Relaxed structures from a DFT study of these cases:
- Ge on In's site with added H near the interface of amorphous HfO2 on amorphous In2O3
- Ge on In's site near the interface of amorphous HfO2 on amorphous In2O3

They can include metastable forms and reference structures, such as a clean host or a free molecule. Learned potentials proposed many of the starting structures, and made any amorphous part.

A periodic cell (GeHf40In51O158, charge +1), relaxed in HSE06:
250
Lattice="11 0 0 0 11 0 0 0 26.2338" pbc="T T T"
O 10.883 9.507 0.04
Hf 7.711 8.159 0.244
Hf 5.528 5.534 0.325
O 9.52 7.183 0.286
O 5.835 9.475 0.257
O 0.025 4.539 0.366
In 9.878 0.27 0.613
O 1.079 0.841 0.573
In 1.784 5.703 0.589
O 3.849 6.496 0.576
O 7.776 0.848 0.726
O 2.733 3.678 0.989
O 2.803 9.672 1.145
In 5.774 0.344 1.399
In 0.783 2.912 1.416
In 4.353 8.322 1.466
O 3.811 1.279 1.611
O 6.46 7.195 1.676
O 8.617 9.273 1.765
O 9.921 1.978 1.922
In 10.662 8.32 1.946
In 7.955 2.843 2.022
O 5.604 4.602 2.078
O 1.419 7.206 2.104
In 2.133 0.147 2.47
O 6.149 2.002 2.664
In 4.243 3.063 2.694
O 8.338 4.738 2.848
O 0.98 4.716 2.898
O 0.205 10.158 3.059
O 5.654 10.156 3.201
O 1.356 1.936 3.285
In 6.633 5.841 3.411
O 4.165 7.558 3.429
In 7.44 9.098 3.426
In 10.144 5.322 3.636
In 2.337 6.44 3.781
O 10.024 7.437 3.839
In 10.298 1.478 3.947
O 8.262 2.024 4.153
O 3.521 4.462 4.153
O 2.623 10.549 4.521
In 6.334 0.906 4.61
In 1.625 3.582 4.62
O 7.156 7.455 4.575
O 4.367 1.939 4.669
O 10.484 3.434 4.872
In 4.139 9.01 4.915
In 0.734 9.566 5.011
O 7.836 10.391 5.005
O 2.195 8.037 5.33
O 6.409 4.842 5.359
O 1.308 5.57 5.532
O 9.126 5.418 5.626
O 10.674 0.47 5.695
In 8.252 3.465 5.66
In 8.961 7.458 5.784
In 4.783 3.593 5.864
O 5.037 10.545 6.125
In 3.225 0.825 6.15
O 6.661 2.21 6.35
O 1.878 2.554 6.408
O 10.307 8.93 6.48
In 8.948 10.591 6.691
O 4.592 7.82 6.761
In 10.761 4.852 6.856
In 6.03 6.254 6.939
In 2.594 6.677 6.989
O 4.147 5.137 7.166
O 7.446 7.883 7.249
In 0.372 1.602 7.492
O 9.636 3.097 7.462
O 4.178 2.265 7.575
O 1.885 10.925 7.594
In 5.684 9.319 7.871
O 1.477 5.01 8.13
O 9.935 6.399 8.081
In 5.96 1.327 8.185
O 7.441 10.721 8.256
O 10.154 0.145 8.363
In 2.925 3.636 8.54
O 1.588 7.68 8.499
In 0.452 9.38 8.487
O 7.136 5.334 8.566
O 4.698 10.821 9.014
In 8.224 7.165 9.11
O 1.467 2.197 9.347
In 8.689 3.517 9.346
O 6.818 2.636 9.438
In 0.452 6.172 9.525
O 6.119 8.067 9.528
In 2.77 0.443 9.574
O 9.645 8.836 9.671
In 8.801 10.822 9.971
O 4.019 4.373 10.101
O 10.376 4.43 10.062
In 6.021 4.493 10.147
O 1.413 10.045 10.294
O 9.314 1.771 10.689
O 3.556 7.522 10.988
Ge 5.329 7.75 11.043
In 0.242 2.886 11.087
O 8.399 6.821 11.138
O 3.408 1.255 11.42
O 7.663 4.047 11.387
O 0.645 7.027 11.417
O 5.699 6.111 11.55
O 1.8 4.389 11.742
In 1.938 8.69 11.719
In 9.778 8.206 11.78
In 3.629 5.497 11.894
O 8.853 10.132 12.006
O 6.594 0.565 12.164
In 7.851 2.18 12.273
O 5.622 8.939 12.271
In 4.606 0.068 12.535
O 0.76 1.737 12.769
In 8.276 5.463 12.784
In 2.785 2.66 12.945
O 10.081 4.031 12.973
In 0.451 5.563 13.016
O 4.447 3.909 13.085
O 0.246 9.156 13.115
O 3.085 9.513 13.229
In 10.282 10.951 13.411
O 9.678 6.926 13.496
In 7.176 9.941 13.466
O 3.56 6.515 13.833
O 9.23 1.656 13.902
O 6.987 2.949 14.028
O 1.559 4.018 14.308
O 3.568 1.223 14.351
O 5.268 10.272 14.372
O 7.052 5.504 14.462
Hf 0.018 2.756 14.568
Hf 4.304 8.351 14.624
O 8.875 9.411 14.69
In 2.164 10.662 14.746
Hf 5.529 4.114 14.756
O 0.805 6.446 14.901
O 6.185 7.962 14.895
O 0.415 0.64 15.141
Hf 10.471 7.988 15.188
O 7.187 0.402 15.252
Hf 2.544 5.595 15.503
O 1.218 8.962 15.616
Hf 8.002 2.209 15.66
O 9.587 3.68 15.668
O 3.653 3.908 15.842
Hf 5.024 0.576 16.033
O 3.654 9.847 16.115
O 9.188 6.533 16.229
Hf 7.121 6.798 16.189
O 5.941 2.601 16.267
O 3.459 7.305 16.259
O 0.918 2.584 16.55
O 5.724 5.346 16.556
Hf 8.226 10.15 16.589
O 9.283 0.902 16.67
O 9.964 9.082 16.977
Hf 9.344 4.8 17.324
O 7.246 8.483 17.319
Hf 2.317 8.645 17.314
Hf 0.19 0.93 17.422
O 1.923 5.14 17.374
O 3.604 1.158 17.458
O 8.031 3.26 17.546
O 6.246 10.851 17.453
Hf 2.651 3.157 17.57
Hf 6.246 4.054 17.975
O 1.349 10.375 18.015
O 0.8 7.483 18.08
O 7.609 5.69 18.198
O 4.443 3.426 18.535
O 10.671 4.517 18.725
O 8.529 10.241 18.792
O 1.558 1.747 18.902
Hf 10.237 8.655 18.979
Hf 6.548 9.702 19.05
O 10.132 1.587 19.058
O 3.261 9.092 19.107
Hf 2.972 0.208 19.328
Hf 1.308 5.851 19.309
O 5.863 7.897 19.441
O 2.178 3.93 19.599
O 3.219 6.305 19.635
O 9.016 7.348 19.799
O 4.993 10.771 19.884
Hf 0.276 2.992 20.113
O 6.143 4.524 20.059
Hf 7.155 6.452 20.211
Hf 8.966 0.597 20.422
O 10.539 10.036 20.386
Hf 4.122 3.703 20.503
Hf 4.056 7.75 20.531
O 7.241 1.826 20.595
O 0.465 7.577 20.563
O 3.701 1.729 20.755
O 7.211 10.259 21.015
O 0.327 4.986 21.125
O 8.479 5.178 21.236
O 2.016 10.76 21.172
O 9.627 2.501 21.321
Hf 5.665 0.801 21.518
O 5.489 6.701 21.527
Hf 7.479 3.527 21.809
Hf 9.918 6.594 21.837
Hf 0.896 9.182 21.817
O 1.146 2.532 21.948
O 3.226 4.722 21.974
O 7.842 7.583 22.007
O 5.405 2.883 22.115
O 2.782 8.113 22.054
O 9.273 0.173 22.382
O 10.025 8.562 22.67
O 4.293 10.975 22.729
Hf 2.519 1.109 22.782
Hf 8.043 9.581 22.879
Hf 1.339 4.492 22.972
O 0.692 6.513 23.128
Hf 10.256 1.806 23.25
O 6.487 4.815 23.168
Hf 6.486 6.828 23.392
O 6.797 0.321 23.515
O 8.218 2.774 23.482
Hf 4.461 4.407 23.608
O 6.155 8.857 23.601
O 0.831 0.578 23.677
O 3.053 2.822 23.818
O 10.778 3.677 23.947
O 9.282 6.277 23.907
O 1.167 9.041 23.879
O 4.578 6.441 24.006
Hf 2.626 7.319 24.022
O 2.507 5.24 24.467
Hf 5.036 10.321 24.534
Hf 10.466 7.895 24.716
O 8.56 9.012 24.809
O 3.139 0.444 24.873
O 3.534 8.93 24.919
O 9.419 1.147 25.005
Hf 7.48 1.757 25.085
In 9.44 4.714 25.303
O 6.884 6.577 25.439
O 4.998 3.913 25.507
O 5.519 1.133 25.597
O 1.268 7.334 25.6
Hf 1.821 10.091 25.605
In 3.586 2.251 25.882
O 7.911 3.546 26.156

A periodic cell (GeHf40In51O158, charge +1), relaxed in HSE06:
250
Lattice="11 0 0 0 11 0 0 0 26.2338" pbc="T T T"
O 10.883 9.509 0.05
Hf 5.49 5.555 0.32
O 9.51 7.196 0.322
Hf 7.712 8.147 0.258
O 5.798 9.485 0.292
O 10.987 4.547 0.406
In 9.849 0.257 0.613
O 1.074 0.86 0.569
O 3.804 6.506 0.586
O 7.758 0.843 0.725
In 1.741 5.716 0.686
O 2.722 3.69 0.999
O 2.765 9.716 1.125
In 5.76 0.369 1.399
In 0.778 2.899 1.39
In 4.279 8.344 1.44
O 3.809 1.301 1.612
O 6.458 7.206 1.667
O 8.632 9.334 1.742
O 9.924 1.976 1.891
In 10.685 8.381 1.949
In 7.974 2.87 2.015
O 5.58 4.656 2.088
O 1.452 7.296 2.142
In 2.14 0.182 2.463
O 6.147 2.061 2.616
In 4.229 3.105 2.682
O 1.017 4.807 2.887
O 8.316 4.728 2.988
O 0.218 10.223 3.112
O 1.376 1.987 3.279
O 5.686 10.25 3.265
In 6.609 5.919 3.409
O 4.187 7.64 3.431
In 7.48 9.195 3.415
In 10.171 5.383 3.625
In 2.361 6.521 3.824
O 9.998 7.484 3.786
In 10.322 1.458 3.913
O 8.289 2.012 4.088
O 3.51 4.533 4.159
O 7.16 7.554 4.546
O 2.693 10.605 4.525
In 6.383 0.986 4.556
O 4.412 2.024 4.643
In 1.595 3.652 4.627
O 10.456 3.461 4.774
In 4.23 9.098 4.935
O 7.886 10.433 5.033
In 0.81 9.65 5.068
O 6.439 4.979 5.368
O 2.247 8.103 5.365
In 8.35 3.576 5.519
O 1.302 5.628 5.561
O 10.713 0.518 5.704
O 9.22 5.521 5.679
In 8.956 7.554 5.704
In 4.797 3.738 5.789
In 3.261 0.915 6.132
O 6.762 2.369 6.223
O 5.112 10.689 6.215
O 1.89 2.593 6.39
O 10.355 8.943 6.486
O 4.661 7.939 6.734
In 9.008 10.61 6.715
In 10.779 5.003 6.992
In 6.065 6.335 7.015
In 2.648 6.752 7.018
O 4.209 5.241 7.191
O 7.522 7.905 7.264
In 0.381 1.672 7.485
O 4.262 2.401 7.463
O 9.676 3.179 7.455
O 1.934 10.952 7.589
In 6.065 1.413 7.886
In 5.725 9.349 7.989
O 1.572 5.048 8.136
O 10.078 6.49 8.297
O 7.475 10.791 8.262
O 10.225 0.18 8.364
In 3 3.663 8.529
In 0.453 9.318 8.543
O 7.271 5.255 8.569
O 1.711 7.706 8.583
O 4.754 0.05 8.986
In 8.286 7.221 9.113
O 1.521 2.244 9.326
In 8.717 3.581 9.358
O 5.92 7.827 9.423
In 2.681 0.439 9.564
O 6.678 2.485 9.568
In 0.692 6.1 9.706
O 9.653 8.941 9.666
In 8.9 10.94 10.001
O 4.058 4.331 10.143
O 10.438 4.439 10.07
In 6.043 4.561 10.122
O 1.423 10.034 10.369
O 9.394 1.903 10.629
In 5.551 0.819 10.832
In 0.397 2.931 11.107
O 8.062 7.336 11.15
O 3.685 7.596 11.231
Ge 5.469 7.995 11.203
O 5.965 9.77 11.189
O 3.616 1.267 11.254
O 7.747 4.332 11.352
O 0.564 7.208 11.446
O 1.698 4.814 11.537
O 5.721 6.139 11.556
In 9.78 8.295 11.78
In 2.019 8.712 11.823
In 3.672 5.467 11.948
O 8.883 10.223 12.011
O 6.878 1.08 12.296
In 8.274 2.634 12.423
O 1.069 1.733 12.738
In 7.613 6.041 12.702
O 10.218 3.709 12.879
In 3.083 2.262 13.016
In 0.234 5.526 12.95
O 4.489 3.739 13.059
O 5.872 8.231 13.073
In 6.987 10.101 13.115
O 0.225 9.105 13.256
O 9.532 6.823 13.396
O 3.174 9.137 13.489
In 10.097 10.768 13.681
O 9.261 1.589 13.99
O 3.891 6.106 14.072
O 7.145 3.277 14.173
O 1.565 4.008 14.238
Hf 0.146 2.639 14.53
O 6.723 5.841 14.541
O 3.666 0.99 14.556
O 8.776 9.301 14.611
Hf 4.461 8.046 14.676
In 2.203 10.445 14.742
Hf 5.432 4.199 14.806
O 0.773 6.424 14.781
O 6.856 0.229 15.056
O 0.477 0.542 15.113
Hf 10.435 7.93 15.159
Hf 2.438 5.467 15.507
Hf 7.944 2.114 15.633
O 6.193 8.357 15.646
O 9.66 3.529 15.672
O 1.173 8.866 15.694
O 3.603 3.813 15.893
O 3.814 9.737 16.053
Hf 4.905 0.577 16.18
O 9.155 6.434 16.221
O 5.899 2.522 16.274
O 3.354 7.18 16.286
Hf 7.107 6.764 16.422
O 9.147 0.683 16.546
Hf 8.027 9.95 16.469
O 0.94 2.446 16.555
O 5.695 5.278 16.687
O 9.917 9.075 16.895
Hf 9.363 4.672 17.277
Hf 2.295 8.557 17.331
Hf 0.106 0.818 17.389
O 1.802 5.039 17.374
O 8.022 3.158 17.486
O 6.263 10.706 17.454
O 3.624 1.11 17.605
Hf 2.59 3.101 17.639
O 7.591 8.314 17.704
O 1.404 10.376 17.927
Hf 6.245 3.938 18.021
O 0.731 7.455 18.095
O 7.63 5.567 18.245
O 4.412 3.375 18.561
O 10.627 4.439 18.744
O 8.52 10.26 18.813
O 1.495 1.673 18.931
Hf 10.053 8.585 18.903
O 10.068 1.553 19.006
Hf 6.574 9.64 19.113
O 3.173 9.036 19.169
Hf 1.236 5.809 19.333
Hf 2.913 0.133 19.387
O 5.807 7.838 19.452
O 2.142 3.876 19.625
O 3.154 6.261 19.606
O 9.009 7.228 19.888
O 4.966 10.706 19.902
Hf 0.239 2.925 20.117
O 6.117 4.456 20.086
Hf 7.121 6.39 20.235
O 10.527 9.933 20.306
Hf 8.955 0.551 20.414
Hf 4.094 3.639 20.527
Hf 4.009 7.673 20.54
O 7.218 1.775 20.598
O 0.437 7.469 20.579
O 3.662 1.671 20.79
O 7.198 10.218 21.047
O 0.29 4.915 21.144
O 1.95 10.715 21.226
O 9.613 2.435 21.32
O 8.429 5.119 21.282
Hf 5.639 0.746 21.526
O 5.455 6.639 21.549
Hf 7.437 3.473 21.833
Hf 9.889 6.529 21.842
Hf 0.852 9.086 21.781
O 1.111 2.462 21.976
O 3.208 4.691 21.974
O 7.8 7.551 22.023
O 5.38 2.827 22.134
O 2.752 8.048 22.071
O 9.311 0.102 22.373
O 10.001 8.503 22.662
O 4.274 10.92 22.74
Hf 2.505 1.067 22.812
Hf 8.037 9.541 22.896
Hf 1.325 4.447 22.985
O 0.663 6.46 23.149
O 6.456 4.77 23.199
Hf 10.253 1.754 23.258
Hf 6.469 6.792 23.409
O 6.791 0.291 23.52
O 8.227 2.744 23.491
Hf 4.429 4.392 23.625
O 6.15 8.822 23.642
O 0.843 0.564 23.795
O 3.026 2.804 23.823
O 9.251 6.247 23.932
O 1.129 9.003 23.875
O 10.774 3.625 23.973
O 4.566 6.422 24.053
Hf 2.596 7.288 24.05
O 2.502 5.21 24.458
Hf 5.026 10.297 24.552
Hf 10.449 7.856 24.724
O 8.565 8.994 24.82
O 3.16 0.445 24.879
O 3.496 8.923 24.929
O 9.394 1.097 24.999
Hf 7.465 1.734 25.089
In 9.436 4.67 25.291
O 4.978 3.908 25.529
O 6.878 6.569 25.452
O 5.51 1.128 25.589
O 1.23 7.28 25.618
Hf 1.781 10.128 25.557
In 3.577 2.253 25.887
O 7.911 3.529 26.164

A periodic cell (GeHf40In51O158, net moment 1 μB), relaxed in HSE06:
250
Lattice="11 0 0 0 11 0 0 0 26.2338" pbc="T T T"
O 10.883 9.501 0.029
Hf 7.709 8.157 0.241
O 5.846 9.475 0.23
Hf 5.517 5.546 0.324
O 9.519 7.173 0.271
O 0.032 4.539 0.355
In 9.88 0.266 0.616
O 1.081 0.836 0.563
In 1.782 5.709 0.62
O 3.844 6.515 0.57
O 7.778 0.839 0.715
O 2.733 3.681 0.98
O 2.813 9.674 1.138
In 5.777 0.342 1.391
In 0.783 2.913 1.414
In 4.371 8.333 1.494
O 3.811 1.28 1.6
O 6.45 7.196 1.66
O 8.619 9.269 1.751
O 9.917 1.981 1.913
In 7.955 2.856 2.026
In 10.662 8.323 1.953
O 5.6 4.604 2.069
O 1.425 7.222 2.111
In 2.138 0.146 2.471
O 6.151 1.999 2.65
In 4.244 3.062 2.695
O 8.336 4.766 2.813
O 0.981 4.725 2.885
O 0.203 10.166 3.047
O 5.639 10.127 3.159
O 1.355 1.939 3.275
In 6.624 5.845 3.414
O 4.175 7.541 3.44
In 7.446 9.109 3.425
In 10.138 5.324 3.635
In 2.337 6.445 3.793
O 10.021 7.441 3.83
In 10.291 1.485 3.945
O 8.256 2.054 4.146
O 3.522 4.46 4.151
O 2.627 10.547 4.511
In 6.333 0.917 4.613
In 1.626 3.584 4.617
O 7.154 7.465 4.568
O 4.373 1.937 4.662
O 10.488 3.441 4.861
In 4.139 9.002 4.924
In 0.731 9.574 5.011
O 7.839 10.42 4.982
O 2.192 8.042 5.334
O 6.408 4.844 5.356
O 1.312 5.569 5.535
O 9.126 5.423 5.621
O 10.674 0.476 5.69
In 8.248 3.47 5.679
In 8.956 7.464 5.785
In 4.782 3.591 5.868
In 3.228 0.821 6.149
O 5.04 10.544 6.12
O 6.658 2.215 6.359
O 1.885 2.553 6.403
O 10.303 8.935 6.482
In 8.943 10.595 6.688
O 4.585 7.817 6.772
In 10.763 4.861 6.855
In 6.029 6.249 6.947
In 2.597 6.684 6.999
O 4.147 5.13 7.179
O 7.438 7.881 7.254
In 0.373 1.608 7.489
O 9.639 3.107 7.466
O 4.179 2.258 7.582
O 1.887 10.928 7.598
In 5.682 9.319 7.877
O 1.475 5.014 8.139
O 9.931 6.403 8.084
In 5.963 1.327 8.197
O 7.439 10.719 8.258
O 10.155 0.152 8.365
In 2.931 3.642 8.537
O 1.592 7.688 8.515
In 0.452 9.388 8.487
O 7.149 5.322 8.581
O 4.7 10.815 9.037
In 8.224 7.171 9.116
In 8.688 3.535 9.345
O 1.47 2.203 9.352
O 6.823 2.625 9.467
In 0.448 6.183 9.527
O 6.12 8.059 9.537
In 2.772 0.448 9.575
O 9.649 8.837 9.683
In 8.799 10.829 9.966
O 4.018 4.37 10.114
O 10.367 4.45 10.091
In 6.02 4.489 10.155
O 1.403 10.06 10.31
O 9.326 1.776 10.705
O 3.562 7.522 11
In 0.252 2.886 11.07
Ge 5.337 7.746 11.053
O 8.383 6.838 11.154
O 3.403 1.252 11.439
O 7.662 4.054 11.403
O 0.649 7.029 11.43
O 5.698 6.106 11.568
In 1.94 8.691 11.714
O 1.802 4.377 11.759
In 9.778 8.212 11.784
In 3.627 5.497 11.897
O 8.864 10.146 12.016
O 6.593 0.567 12.177
In 7.851 2.183 12.271
O 5.628 8.937 12.282
In 4.609 0.051 12.528
O 0.75 1.729 12.768
In 8.276 5.471 12.788
In 2.79 2.657 12.952
O 10.082 4.033 12.999
In 0.45 5.563 13.017
O 4.448 3.912 13.099
O 0.241 9.162 13.135
O 3.081 9.512 13.235
In 10.332 0 13.338
O 9.684 6.926 13.498
In 7.188 9.95 13.468
O 3.554 6.512 13.841
O 9.227 1.655 13.911
O 6.984 2.946 14.035
O 1.563 4.009 14.318
O 3.567 1.222 14.369
O 5.27 10.266 14.377
O 7.06 5.501 14.475
Hf 0.012 2.762 14.572
Hf 4.297 8.347 14.631
O 8.837 9.366 14.713
Hf 5.533 4.115 14.762
In 2.162 10.66 14.753
O 0.801 6.443 14.908
O 6.165 7.946 14.915
O 0.412 0.639 15.141
Hf 10.47 7.999 15.181
O 7.184 0.404 15.258
Hf 2.54 5.591 15.504
O 1.224 8.958 15.621
Hf 8.002 2.207 15.663
O 9.588 3.678 15.681
O 3.655 3.908 15.852
Hf 5.024 0.573 16.029
O 3.655 9.843 16.124
O 9.194 6.535 16.238
Hf 7.125 6.797 16.195
O 5.942 2.599 16.275
O 3.455 7.298 16.268
O 0.915 2.582 16.558
O 5.726 5.346 16.565
Hf 8.226 10.144 16.585
O 9.28 0.898 16.675
O 9.975 9.094 16.98
Hf 9.345 4.801 17.329
O 7.254 8.479 17.331
Hf 2.318 8.639 17.318
Hf 0.189 0.923 17.418
O 1.92 5.136 17.378
O 3.605 1.155 17.462
O 6.243 10.844 17.454
Hf 2.652 3.154 17.57
O 8.032 3.258 17.553
Hf 6.247 4.05 17.977
O 1.352 10.372 18.018
O 0.8 7.481 18.086
O 7.609 5.688 18.203
O 4.444 3.42 18.538
O 10.671 4.515 18.729
O 8.531 10.238 18.795
O 1.558 1.742 18.904
Hf 10.239 8.655 18.979
Hf 6.55 9.698 19.049
O 10.134 1.583 19.056
O 3.263 9.089 19.111
Hf 2.975 0.205 19.327
Hf 1.31 5.848 19.311
O 5.863 7.895 19.442
O 2.18 3.926 19.598
O 3.22 6.307 19.633
O 9.018 7.346 19.797
O 4.995 10.767 19.886
Hf 0.279 2.987 20.111
O 6.144 4.52 20.061
Hf 7.156 6.45 20.211
Hf 8.967 0.594 20.419
O 10.541 10.034 20.386
Hf 4.125 3.695 20.505
Hf 4.057 7.747 20.535
O 7.243 1.822 20.589
O 0.466 7.575 20.565
O 3.7 1.724 20.756
O 7.213 10.256 21.012
O 0.331 4.984 21.124
O 8.482 5.174 21.231
O 2.018 10.754 21.171
O 9.628 2.499 21.317
Hf 5.671 0.794 21.521
O 5.49 6.697 21.527
Hf 7.481 3.524 21.805
Hf 9.92 6.591 21.836
Hf 0.899 9.18 21.82
O 1.149 2.53 21.945
O 3.229 4.72 21.968
O 7.844 7.58 22.001
O 5.409 2.875 22.114
O 2.782 8.107 22.055
O 9.273 0.171 22.378
O 10.027 8.561 22.667
O 4.293 10.969 22.724
Hf 2.522 1.105 22.78
Hf 8.044 9.579 22.876
Hf 1.341 4.488 22.972
O 0.69 6.508 23.129
Hf 10.256 1.805 23.248
O 6.488 4.812 23.158
Hf 6.494 6.825 23.393
O 6.797 0.316 23.506
O 8.217 2.764 23.473
Hf 4.461 4.408 23.607
O 6.154 8.853 23.586
O 0.83 0.573 23.664
O 3.054 2.82 23.812
O 10.775 3.677 23.941
O 9.276 6.275 23.896
O 1.169 9.036 23.88
O 4.585 6.441 24.007
Hf 2.627 7.315 24.029
O 2.517 5.237 24.453
Hf 5.039 10.315 24.534
Hf 10.467 7.893 24.717
O 8.556 9.005 24.801
O 3.138 0.444 24.866
O 3.534 8.931 24.909
O 9.423 1.141 25.001
Hf 7.484 1.756 25.087
In 9.441 4.725 25.309
O 6.889 6.569 25.433
O 5 3.917 25.501
O 5.52 1.134 25.585
O 1.268 7.322 25.599
Hf 1.824 10.091 25.61
In 3.588 2.252 25.88
O 7.918 3.539 26.146

A periodic cell (Hf40In52O158), relaxed in r2SCAN:
250
Lattice="11 0 0 0 11 0 0 0 26.2338" pbc="T T T"
O 10.882 9.502 0.009
O 9.531 7.143 0.239
Hf 7.718 8.146 0.213
O 5.856 9.465 0.247
Hf 5.64 5.463 0.323
O 0.007 4.566 0.394
In 1.836 5.678 0.518
O 3.935 6.418 0.502
In 9.842 0.244 0.644
O 1.067 0.839 0.566
O 7.746 0.884 0.747
O 2.734 3.675 0.983
O 2.808 9.677 1.118
In 5.75 0.329 1.406
In 0.771 2.913 1.415
In 4.33 8.272 1.367
O 3.802 1.276 1.608
O 6.521 7.155 1.626
O 8.666 9.314 1.686
O 9.902 1.99 1.93
In 10.733 8.298 1.889
O 1.522 7.212 2.025
In 7.923 2.869 2.05
O 5.637 4.554 2.092
In 2.13 0.15 2.454
O 6.135 1.97 2.692
In 4.238 3.05 2.719
O 8.316 4.775 2.848
O 1.027 4.719 2.891
O 0.214 10.154 3.025
O 5.632 10.129 3.211
O 1.366 1.939 3.283
O 4.253 7.475 3.335
In 6.567 5.875 3.437
In 7.482 9.147 3.354
In 10.158 5.287 3.599
In 2.377 6.414 3.733
O 10.1 7.425 3.76
In 10.286 1.478 3.958
O 8.251 2.076 4.173
O 3.561 4.482 4.169
O 7.204 7.51 4.491
O 2.669 10.563 4.491
In 6.358 0.928 4.645
In 1.656 3.576 4.634
O 4.375 1.965 4.696
In 4.205 9.014 4.775
O 10.511 3.432 4.858
O 7.911 10.43 4.943
In 0.782 9.569 4.988
O 2.235 8.033 5.221
O 6.448 4.898 5.409
O 1.346 5.574 5.521
O 9.189 5.44 5.612
O 10.706 0.459 5.691
In 8.261 3.512 5.701
In 9.018 7.481 5.653
In 4.836 3.611 5.91
O 5.091 10.578 6.077
In 3.249 0.815 6.161
O 6.676 2.238 6.398
O 1.911 2.548 6.428
O 4.617 7.814 6.542
O 10.385 8.902 6.459
In 8.971 10.523 6.692
In 10.808 4.876 6.862
In 2.665 6.685 6.925
In 6.05 6.303 7.082
O 7.598 7.949 7.118
O 4.204 5.132 7.235
In 0.383 1.597 7.497
O 9.678 3.109 7.456
O 4.207 2.221 7.61
O 1.917 10.89 7.598
In 5.687 9.321 7.739
O 1.545 4.993 8.099
O 10.027 6.401 8.131
In 5.99 1.31 8.247
O 7.453 10.694 8.25
O 10.174 0.127 8.352
O 1.684 7.681 8.461
In 0.482 9.345 8.488
In 2.941 3.589 8.572
O 7.287 5.243 8.583
In 8.283 7.206 9.002
O 5.958 7.67 8.977
O 4.734 10.739 9.044
In 8.751 3.601 9.345
O 1.48 2.142 9.359
O 6.9 2.581 9.514
In 0.599 6.151 9.537
In 2.782 0.373 9.602
O 9.662 8.84 9.642
In 8.822 10.877 9.969
O 4.034 4.286 10.143
O 10.47 4.446 10.091
In 6.04 4.414 10.153
O 1.395 9.992 10.344
O 9.372 1.802 10.676
In 5.464 7.772 10.921
In 0.275 2.818 11.115
O 7.915 7.288 11.085
O 3.385 7.351 11.077
O 3.428 1.243 11.421
O 7.814 4.185 11.356
O 0.488 7 11.419
O 5.726 5.869 11.701
In 9.692 8.215 11.746
O 1.788 4.336 11.77
In 1.899 8.596 11.787
In 3.623 5.449 11.955
O 8.894 10.193 11.986
O 6.65 0.766 12.239
In 8.017 2.348 12.337
O 5.664 9.155 12.332
In 4.657 0.075 12.527
In 7.713 5.821 12.652
O 0.815 1.544 12.812
O 10.187 3.695 12.908
In 0.224 5.458 12.95
In 2.769 2.619 12.969
O 4.434 3.833 13.147
O 0.165 9.037 13.185
O 3.054 9.482 13.278
O 9.48 6.822 13.374
In 10.347 10.936 13.377
In 7.2 10.097 13.472
O 3.649 6.448 13.943
O 9.22 1.572 13.983
O 7.039 3.068 14.085
O 1.528 3.979 14.334
O 3.532 1.254 14.44
O 5.22 10.325 14.438
O 6.894 5.597 14.522
Hf 0.029 2.675 14.594
Hf 4.291 8.364 14.679
O 8.838 9.403 14.688
Hf 5.473 4.13 14.813
O 0.734 6.437 14.771
In 2.161 10.662 14.774
O 6.163 8.032 15.008
Hf 10.436 7.998 15.134
O 0.388 0.582 15.222
O 7.161 0.427 15.284
Hf 2.469 5.587 15.471
O 1.189 8.926 15.628
Hf 7.994 2.225 15.677
O 9.617 3.68 15.658
O 3.61 3.924 15.89
Hf 4.996 0.594 16.058
O 9.156 6.537 16.199
O 3.622 9.839 16.181
O 5.916 2.602 16.3
Hf 7.087 6.808 16.255
O 3.403 7.283 16.3
O 0.905 2.56 16.602
Hf 8.207 10.151 16.588
O 9.254 0.898 16.717
O 5.688 5.353 16.653
O 9.947 9.075 16.956
Hf 9.358 4.81 17.301
Hf 2.284 8.625 17.328
O 1.841 5.136 17.365
O 7.271 8.486 17.39
Hf 0.16 0.91 17.457
O 3.561 1.149 17.506
O 8.044 3.276 17.545
O 6.23 10.851 17.478
Hf 2.622 3.167 17.588
Hf 6.247 4.038 18.011
O 0.757 7.461 18.071
O 1.276 10.335 18.076
O 7.626 5.691 18.222
O 4.43 3.413 18.55
O 10.637 4.518 18.752
O 8.536 10.252 18.808
O 1.521 1.728 18.958
Hf 10.235 8.681 18.96
O 10.089 1.612 19.081
O 3.224 9.084 19.135
Hf 6.549 9.709 19.065
Hf 2.949 0.207 19.336
Hf 1.281 5.851 19.305
O 5.848 7.902 19.435
O 2.155 3.93 19.608
O 3.21 6.28 19.617
O 9.034 7.356 19.799
O 4.971 10.771 19.896
Hf 0.248 2.996 20.129
O 6.139 4.522 20.077
Hf 7.159 6.46 20.187
Hf 8.953 0.605 20.439
O 10.524 10.048 20.401
Hf 4.103 3.714 20.508
Hf 4.045 7.731 20.512
O 7.222 1.838 20.585
O 0.481 7.58 20.552
O 3.683 1.74 20.769
O 7.201 10.277 21.029
O 0.31 4.997 21.146
O 8.471 5.191 21.235
O 1.994 10.779 21.202
O 9.593 2.535 21.349
Hf 5.64 0.817 21.515
O 5.489 6.68 21.505
Hf 7.483 3.533 21.808
Hf 9.913 6.605 21.815
Hf 0.896 9.181 21.794
O 1.115 2.535 21.974
O 3.202 4.74 21.982
O 7.833 7.615 21.979
O 2.795 8.115 22.045
O 5.391 2.893 22.129
O 9.272 0.196 22.407
O 10.027 8.58 22.653
O 4.282 10.974 22.731
Hf 2.495 1.112 22.802
Hf 8.043 9.595 22.878
Hf 1.322 4.501 22.989
O 0.688 6.535 23.138
O 6.491 4.816 23.175
Hf 10.239 1.836 23.285
Hf 6.49 6.833 23.355
O 6.794 0.339 23.532
O 8.202 2.795 23.502
Hf 4.465 4.415 23.597
O 6.158 8.861 23.605
O 0.817 0.617 23.75
O 3.035 2.837 23.815
O 1.185 9.072 23.85
O 9.264 6.303 23.865
O 4.57 6.455 23.946
O 10.757 3.713 23.979
Hf 2.645 7.333 24.002
O 2.496 5.25 24.495
Hf 5.044 10.332 24.528
Hf 10.482 7.903 24.679
O 8.577 9.03 24.798
O 3.141 0.446 24.865
O 3.551 8.923 24.928
O 9.395 1.182 25.045
Hf 7.453 1.791 25.101
In 9.407 4.794 25.342
O 6.915 6.566 25.39
O 5.011 3.888 25.484
O 5.504 1.133 25.605
O 1.285 7.367 25.585
Hf 1.807 10.104 25.585
In 3.576 2.254 25.877
O 7.83 3.625 26.176
